Relaxed point defects in In3AlAs4 (P-43m)

Each is one defect in a periodic cell, named by the atoms that it adds and removes. Nearby atoms may have rearranged, and its site needn't be the most stable one. Unless it was free, the lattice is the bulk crystal's, which may come from another functional.

One interstitial Cl atom (Al6As24ClIn18, charge +1), loosely relaxed in HSE06:
49
Lattice="-5.9717 -5.9717 5.9717 -5.9717 5.9717 5.9717 -5.9717 0 -11.9433" pbc="T T T"
As -7.434 1.432 -7.48
As -10.516 -1.47 -7.393
In -8.71 -2.766 -6
Al -5.945 0.101 -6.042
In -8.984 2.945 -5.993
Cl -11.524 -4.414 -5.479
As -10.526 1.408 -4.563
As -13.365 -1.46 -4.543
As -7.255 -1.27 -4.502
As -9.905 -3.961 -3.92
In -3.174 -0.079 -3.179
In -5.981 -2.967 -2.954
In -8.951 0.043 -3
In -11.969 2.93 -3.017
In -11.967 -2.738 -2.726
As -4.557 -1.436 -1.427
As -13.414 1.413 -1.43
As -7.399 1.446 -1.446
As -10.577 4.5 -1.439
As -10.45 -1.249 -1.281
In -8.899 -2.926 0.017
Al -5.984 0.004 -0.026
In -8.982 2.955 -0.024
Al -11.962 0.098 0.083
As -10.542 -4.444 1.332
As -13.379 -1.459 1.388
As -4.557 1.42 1.386
As -7.437 4.512 1.387
As -7.361 -1.406 1.456
As -10.519 1.478 1.488
In -3.047 -0.019 2.933
In -6.015 2.928 2.923
In -11.942 -2.977 2.985
In -5.991 -3.034 2.992
In -8.973 -0.016 2.979
In -14.852 -0.173 3.08
As -7.626 -4.614 4.314
As -10.516 -1.433 4.541
As -7.415 1.403 4.525
As -4.558 4.462 4.461
As -13.387 1.436 4.55
Al -6.37 5.625 5.586
In -8.96 -3.022 5.941
In -9.019 2.905 5.94
Al -11.965 -0.02 5.963
Al -5.983 -0.019 5.958
As -10.558 1.398 7.395
As -7.492 4.444 7.392
In -8.99 -0.013 8.918

One interstitial Cl atom (Al6As24ClIn18, atomic moments summing to 0.5 μB), loosely relaxed in HSE06:
49
Lattice="-5.9717 -5.9717 5.9717 -5.9717 5.9717 5.9717 -5.9717 0 -11.9433" pbc="T T T"
As -7.446 1.446 -7.507
Al -5.947 0.12 -6.079
In -8.798 -2.808 -5.97
In -8.989 2.96 -6.003
Cl -11.44 -4.557 -5.425
As -7.26 -1.25 -4.562
As -10.529 1.408 -4.567
As -9.591 -3.69 -3.627
In -3.214 -0.074 -3.218
In -6.061 -2.965 -2.955
In -8.964 0.003 -3.009
In -11.983 2.944 -3.032
In -11.922 -2.804 -2.816
As -4.587 -1.439 -1.452
As -7.417 1.437 -1.461
As -10.566 4.526 -1.476
As -13.413 1.434 -1.414
As -10.504 -1.244 -1.286
In -8.894 -2.919 -0.039
Al -5.99 0.006 -0.034
In -9.001 2.96 -0.048
Al -11.967 0.115 0.099
As -10.554 -4.419 1.292
As -13.405 -1.43 1.4
As -7.372 -1.407 1.444
As -4.554 1.41 1.373
As -7.451 4.487 1.395
As -10.537 1.503 1.502
In -3.047 -0.038 2.925
In -6.028 2.896 2.918
In -6.015 -3.05 2.992
In -11.963 -2.973 2.97
In -8.993 -0.023 2.97
In -14.84 -0.072 3.091
As -7.663 -4.641 4.27
As -4.588 4.441 4.445
As -10.511 -1.458 4.545
As -4.566 -1.47 4.539
As -7.438 1.391 4.525
As -13.296 1.384 4.65
Al -6.371 5.674 5.579
In -8.934 -3.049 5.924
In -9.052 2.903 5.926
Al -11.905 -0.059 6.037
Al -5.992 -0.018 5.956
As -7.392 -1.469 7.388
As -10.52 1.381 7.442
As -7.513 4.433 7.357
In -8.958 -0.04 8.959
